Relaxed structures: amorphous Si57Y30Al13 oxynitride with 55% N

A learned potential made each cell by melting and quenching, and DFT then relaxed it at 0 K.

A cell of the glass, with its volume free (Al5N31O25Si23Y12), relaxed in r2SCAN+rVV10:
96
Lattice="10.4345 0 0 0 10.4345 0 0 0 10.4345" pbc="T T T"
O 5.745 3.47 0.02
O 5.67 7.766 0.217
N 0.989 5.296 0.388
Si 2.722 5.277 0.448
Y 8.963 2.309 0.576
N 7.393 0.066 0.914
O 3.164 9.347 0.894
O 0.927 8.161 0.976
N 3.374 6.709 1.176
Al 9.639 7.785 1.224
Al 7.763 5.444 1.338
Si 5.061 7 1.513
Si 5.95 3.661 1.64
Si 2.426 8.023 1.65
O 2.565 1.476 1.679
N 3.069 4.118 1.718
N 7.656 3.64 1.831
Y 0.853 10.402 1.792
Y 5.211 10.402 1.811
Si 0.368 5.1 1.94
N 5.908 5.495 2.007
N 9.377 6.108 2.103
O 9.358 9.21 2.267
O 0.167 3.445 2.418
Si 8.193 10.403 2.414
O 9.325 1.217 2.475
N 5.087 2.431 2.48
Si 3.403 2.604 2.483
O 5.122 8.181 2.641
N 1.334 5.754 3.216
Si 2.709 4.765 3.337
N 2.069 8.512 3.297
O 7.68 7.367 3.419
N 7.106 0.251 3.664
Si 0.88 2.433 3.712
O 4.167 0.172 3.782
N 1.143 0.729 3.937
Y 8.271 3.016 3.85
Si 8.969 6.525 3.85
N 2.498 3.096 3.955
Al 5.648 5.233 3.989
O 3.952 5.429 4.009
Si 1.255 7.219 4.194
Al 2.595 10.063 4.323
Y 6.208 8.463 4.599
O 6.332 3.713 4.666
N 10.084 7.514 4.728
Y 5.622 1.494 4.813
N 8.952 5.08 4.75
N 10.259 2.69 4.996
O 6.11 6.4 5.153
Y 9.697 0.233 5.521
O 2.101 6.767 5.45
Si 9.946 4.17 5.863
N 8.076 8.913 6.092
O 2.855 10.313 6.126
O 4.138 7.968 6.247
Si 9.53 7.996 6.42
N 5.549 10.213 6.435
Y 1.894 2.216 6.456
N 7.688 1.259 6.62
O 0.984 4.39 6.604
Y 7.211 5.38 6.606
Si 3.085 6.756 6.703
O 0.193 9.15 6.705
O 3.89 5.352 6.841
Si 4.076 9.484 6.891
Si 7.197 10.052 6.991
N 8.84 3.854 7.084
N 10.273 1.449 7.559
Si 8.683 2.285 7.619
N 9.264 6.764 7.634
N 3.646 2.603 7.762
N 5.896 4.096 8.012
Si 4.171 4.25 8.035
O 2.184 7.013 7.998
O 6.694 7.103 8.225
Y 5.697 1.564 8.468
Y 0.732 5.591 8.501
N 4.135 9.17 8.571
N 7.012 9.832 8.712
Si 8.167 6.862 8.99
Al 5.762 8.372 9.027
Si 0.361 0.896 9.057
N 7.797 2.482 9.125
Si 6.937 3.991 9.331
N 1.857 0.281 9.382
N 3.207 4.67 9.397
Si 3.289 10.006 9.756
N 7.897 5.349 9.884
O 9.596 0.129 9.955
O 0.473 2.301 10.007
Y 2.713 2.48 10.038
Si 8.116 9.705 10.016
O 4.376 0.801 10.186
N 8.584 8.041 10.183

A cell of the glass, with its volume free (Al5N31O25Si23Y12), relaxed in r2SCAN+rVV10:
96
Lattice="10.662 0 0 0 10.662 0 0 0 10.662" pbc="T T T"
Si 0.055 8.887 0.043
Y 5.975 1.498 0.14
Al 9.609 1.449 0.261
O 4.36 10.507 0.261
Si 6.659 4.797 0.498
N 0.023 10.575 0.527
N 1.89 6.156 0.565
Si 4.914 9.078 0.79
N 8.125 5.661 0.874
Si 3.338 2.593 0.989
N 3.63 8.058 1.225
Y 8.096 8.086 1.233
O 2.067 1.638 1.334
N 10.409 7.759 1.342
Y 3.986 5.762 1.742
O 4.685 2.116 1.812
Si 0.794 6.499 1.844
O 2.944 3.925 1.859
O 0.053 5.03 1.983
N 9.811 1.743 2.138
Si 10.305 0.046 2.188
O 7.119 2 2.25
N 6.193 4.705 2.226
O 5.91 9.277 2.19
Si 7.871 5.313 2.557
O 9.021 9.758 2.605
Y 1.07 3.137 2.816
Al 5.732 3.008 2.886
Si 8.498 2.277 3.067
Y 2.735 8.964 3.179
N 0.879 10.194 3.241
N 8.208 6.806 3.303
O 8.481 3.96 3.385
N 1.364 7.086 3.421
Si 5.888 9.389 3.876
O 3.642 6.025 4.033
Y 10.135 8.366 4.031
O 5.233 0.15 4.276
O 4.744 8.191 4.265
O 8.5 1.761 4.592
N 5.456 2.933 4.629
O 1.61 4.536 4.581
Si 1.096 0.345 4.742
N 1.257 1.994 4.739
Si 1.999 6.092 4.681
N 7.25 8.966 4.713
Si 7.663 7.306 4.828
Si 4.799 6.663 5.001
O 2.514 10.108 5.214
N 6.457 6.179 5.332
Si 5.249 1.452 5.378
Y 7.355 3.426 5.67
N 10.531 10.336 5.786
O 8.945 7.4 5.858
Al 1.021 3.372 5.961
Y 8.189 10.632 6.012
N 1.705 6.818 6.239
O 6.566 1.364 6.339
O 3.996 1.212 6.389
O 10.421 4.677 6.356
N 4.287 6.267 6.545
Si 3.198 10.479 6.751
Si 5.88 5.924 7.012
Si 0.362 0.426 7.239
O 0.178 2.197 7.15
Si 0.844 5.597 7.175
N 4.169 9.193 7.301
O 1.958 4.335 7.443
Al 3.215 7.526 7.369
N 6.128 4.347 7.572
N 1.911 0.203 7.787
O 8.32 2.892 7.8
N 7.459 9.679 7.951
N 6.312 7.095 8.15
Y 8.744 7.3 8.063
Al 5.828 8.957 8.151
N 9.682 0.515 8.334
Si 9.739 2.273 8.389
O 0.172 6.264 8.497
Si 7.398 4.006 8.682
Y 3.863 4.267 8.699
O 8.412 5.272 8.831
N 3.582 6.984 9.134
Si 8.532 10.153 9.145
Si 5.294 6.965 9.583
N 9.224 8.722 9.816
N 10.151 2.85 9.893
N 3.75 2.529 10.022
N 1.588 8.789 10.018
Y 2.231 0.36 10.088
N 6.938 3.417 10.19
N 5.92 8.438 10.251
O 8.049 0.559 10.363
Y 10.153 5.078 10.369
N 5.29 5.553 10.479
Si 2.574 7.518 10.464

A cell of the glass, with its volume free (Al6N32O27Si24Y12), relaxed in r2SCAN+rVV10:
101
Lattice="10.7182 0 0 0 10.7182 0 0 0 10.7182" pbc="T T T"
O 7.895 6.369 0.064
O 5.305 7.458 0.149
Si 6.344 6.082 0.428
O 10.651 6.904 0.602
N 5.644 10.254 0.634
Si 7.426 10.273 0.587
N 7.982 1.153 0.874
Y 9.507 4.868 0.904
N 10.404 2.29 1.048
N 5.179 2.945 1.029
Si 4.827 8.767 1.133
N 3.155 9.055 1.119
N 2.524 2.509 1.248
N 3.444 5.239 1.545
O 8.055 9.1 1.529
Al 6.703 2.28 1.817
Y 10.366 8.773 1.778
Si 0.999 2.841 1.94
Si 3.794 3.59 1.87
O 0.754 4.473 1.948
Si 9.111 1.767 2.03
O 6.327 5.857 1.997
N 8.217 3.196 2.453
Al 1.899 5.752 2.454
O 5.367 8.268 2.64
Si 2.447 9.058 2.737
O 9.024 5.73 2.769
O 1.184 10.184 2.825
Y 4.131 1.015 3.048
O 6.261 1.083 3.004
N 1.736 7.541 2.999
O 9.445 0.705 3.242
Y 7.687 7.429 3.191
O 1.061 2.178 3.446
N 4.106 3.231 3.533
Y 4.894 5.358 3.603
Si 8.547 4.404 3.651
O 9.656 8.168 3.657
N 3.528 9.689 3.943
Al 0.329 0.557 4.003
O 2.066 5.225 4.175
Si 4.781 8.594 4.236
N 7.115 4.984 4.378
O 9.814 4.076 4.612
Al 2.173 6.928 4.715
Y 7.085 0.625 4.944
N 4.076 7.18 4.927
N 6.293 8.968 4.981
O 4.803 1.198 5.167
Y 1.051 3.553 5.309
Al 10.158 7.836 5.355
Al 4.5 2.988 5.606
O 10.492 9.572 5.571
O 0.642 1.086 5.701
O 8.376 2.116 5.733
O 4.367 4.76 5.764
N 8.423 7.18 5.752
Si 7.538 5.605 5.858
N 1.038 7.114 6.14
Si 6.963 7.969 6.167
Si 4.537 6.26 6.373
N 6.202 6.484 6.583
N 3.026 2.471 6.711
Si 0.393 10.524 6.72
Y 3.832 0.366 6.907
O 5.826 2.937 6.89
Si 8.726 3.144 6.899
N 8.229 4.704 7.054
N 6.553 0.386 7.19
O 10.326 3.132 7.333
Si 1.89 6.57 7.532
O 1.805 10.17 7.486
N 1.65 4.76 7.632
N 3.597 6.663 7.677
O 7.083 8.516 7.714
Si 6.544 1.921 7.891
O 9.934 10.557 7.913
Si 2.645 3.388 8.032
O 8.106 2.384 8.311
Si 6.708 9.94 8.359
Si 0.342 4.061 8.512
Y 7.915 6.29 8.566
N 9.602 7.792 8.833
O 5.086 9.944 8.871
N 1.227 2.693 9.216
N 1.578 7.137 9.168
Si 9.53 9.405 9.188
N 5.762 1.855 9.425
N 10.138 5.145 9.386
N 3.583 3.57 9.507
N 7.903 10.051 9.607
Si 10.704 6.8 9.671
Y 1.973 9.507 9.747
Y 9.713 1.395 9.788
N 3.227 0.768 9.882
N 5.818 5.005 9.933
Si 4.88 0.456 10.03
Y 3.591 6.033 9.975
Si 5.237 3.404 10.086
Si 2.56 2.294 10.253
N 10.61 10.008 10.383

A cell of the glass, with its volume free (Al5N31O25Si23Y12), relaxed in r2SCAN+rVV10:
96
Lattice="10.6377 0 0 0 10.6377 0 0 0 10.6377" pbc="T T T"
Y 6.661 1.315 0.069
Y 0.071 1.89 0.189
O 2.919 6.582 0.229
Si 2.85 3.176 0.283
N 5.754 5.956 0.289
O 3.85 0.191 0.419
Si 3.442 9.186 0.386
O 6.54 9.515 0.451
N 8.765 0.549 0.647
Y 7.656 7.493 0.808
Si 0.406 4.932 0.999
O 1.892 9.336 1.044
N 4.15 2.738 1.246
Al 4.376 6.687 1.19
N 6.848 3.292 1.426
N 9.816 3.782 1.355
N 1.727 3.863 1.356
Si 6.205 4.912 1.56
N 4.395 8.47 1.582
O 0.224 6.409 1.734
Si 4.1 1.172 1.816
O 9.59 8.814 1.873
Si 5.737 9.523 1.86
Si 9.376 10.446 2.04
Si 8.323 3.93 2.124
N 5.603 0.539 2.279
N 0.215 0.596 2.342
N 7.651 5.568 2.297
O 4.831 5.459 2.49
Si 1.582 10.204 2.58
N 2.819 0.744 2.846
O 6.655 8.689 2.953
Y 3.215 4.147 3.06
O 8.343 0.023 3.362
Y 0.026 2.692 3.506
N 8.499 3.221 3.698
Y 10.502 7.641 3.666
N 1.555 9.104 3.823
Y 6.726 1.858 3.874
Si 7.58 9.378 4.145
O 1.357 4.427 4.184
N 4.113 2.494 4.374
Si 2.945 1.261 4.481
Y 7.775 5.374 4.573
O 9.858 5.704 4.637
O 8.587 8.254 4.626
O 1.531 1.829 5.076
O 6.622 10.277 5.149
O 3.997 5.073 5.271
Si 0.667 5.368 5.333
O 3.441 0.023 5.445
O 6.078 6.933 5.427
Al 2.295 9.057 5.49
Si 4.537 3.545 5.619
N 1.365 6.861 5.644
N 6.195 3.369 5.685
Al 4.393 6.64 5.953
N 3.829 8.332 6.466
O 0.413 4.472 6.67
Y 5.153 10.173 6.683
N 7.606 5.403 6.931
N 1.114 9.119 6.93
O 10.293 0.886 7.038
O 3.728 3.191 7.043
Si 6.679 6.831 6.968
O 8.314 2.861 7.143
Si 6.987 3.822 7.104
Si 0.957 7.45 7.217
Y 1.344 2.614 7.257
O 7.54 8.126 7.456
O 2.146 0.646 7.921
N 5.187 6.688 7.943
Si 0.688 10.425 7.866
Si 9.153 1.726 8.016
N 10.181 7.126 8.06
Si 3.733 7.817 8.154
N 2.315 6.828 8.308
Y 9.619 4.881 8.448
Si 4.447 3.25 8.565
N 6.024 3.853 8.551
Si 8.653 7.585 8.614
N 8.05 0.673 8.761
N 10.265 2.721 8.834
O 4.593 1.602 8.878
Al 6.255 5.608 9.246
N 3.626 9.159 9.287
Al 3.184 0.565 9.356
N 3.248 4.144 9.493
N 7.991 6.236 9.466
N 0.114 10.332 9.456
Si 2.3 5.677 9.598
Si 9.035 10.312 9.782
N 8.827 8.642 9.902
N 0.671 5.436 10.009
O 2.191 1.84 10.196
Y 0.364 7.929 10.504
